Relaxed structures: P63/mmc VP(10-10) on Fm-3m ZrN(100)

1 cell of VP(10-10) on 2 of ZrN(100), with [1-210] along [011]; the film is strained by +4.5% and +3.2% in the plane and −3.9% along its normal. The learned potential PET-MAD placed the film on the substrate, for up to three pairs of terminations. DFT then relaxed up to 6 Å on each side of the interface, with the rest of the substrate held and the rest of the film rigid, and the same atoms of each slab alone.

The interface (12 N, 10 P, 10 V and 12 Zr atoms), relaxed in r2SCAN+rVV10:
44
Lattice="3.2387 0 0 0 6.4773 0 0 0 40.32" pbc="T T F"
N 0.004 0.001 7.193
N 0.004 3.24 7.193
Zr 1.621 1.62 7.397
Zr 1.621 4.858 7.397
N 1.621 1.619 9.549
N 1.621 4.857 9.549
Zr 3.238 3.237 9.581
Zr 3.238 6.476 9.581
N 0 0 11.858
Zr 1.619 1.619 11.858
N 0 3.239 11.858
Zr 1.619 4.858 11.858
Zr 0 0 14.148
N 1.619 1.619 14.148
Zr 0 3.239 14.148
N 1.619 4.858 14.148
Zr 1.619 4.858 16.442
N 0 0.003 16.506
Zr 1.619 1.619 16.459
N 0 3.236 16.506
N 1.619 4.858 18.541
N 1.619 1.619 18.739
Zr 0 3.283 18.852
Zr 0 6.434 18.851
P 0 4.858 21.03
V 1.62 3.304 21.964
V 1.62 6.412 21.964
P 0 1.619 22.557
P 1.619 4.858 23.669
V 0 0.022 24.469
V 0 3.217 24.469
P 1.619 1.619 25.289
P 3.238 4.858 26.217
V 1.619 0 27.058
V 1.62 3.239 27.058
P 0 1.619 27.9
P 1.62 4.858 28.823
V 0.001 3.27 29.645
V 0 6.444 29.644
P 1.621 1.618 30.402
P 0.002 4.857 31.575
V 1.619 0.139 32.132
V 1.62 3.097 32.131
P 3.238 1.619 33.116

The strained slab of P63/mmc VP(10-10) alone (10 P and 10 V atoms), relaxed in r2SCAN+rVV10:
20
Lattice="3.2387 0 0 0 6.4773 0 0 0 25.6" pbc="T T F"
P 3.238 4.859 6.764
V 1.618 3.341 7.703
V 1.618 6.377 7.703
P 3.238 1.621 8.317
P 1.618 4.859 9.407
V 3.238 0.034 10.206
V 3.238 3.207 10.206
P 1.619 1.62 11.033
P 3.237 4.859 11.958
V 1.618 0.001 12.799
V 1.619 3.24 12.799
P 3.238 1.62 13.641
P 1.619 4.859 14.564
V 3.238 3.271 15.387
V 3.238 6.445 15.385
P 1.621 1.619 16.144
P 0.001 4.858 17.316
V 1.619 0.14 17.873
V 1.619 3.098 17.872
P 3.237 1.619 18.857
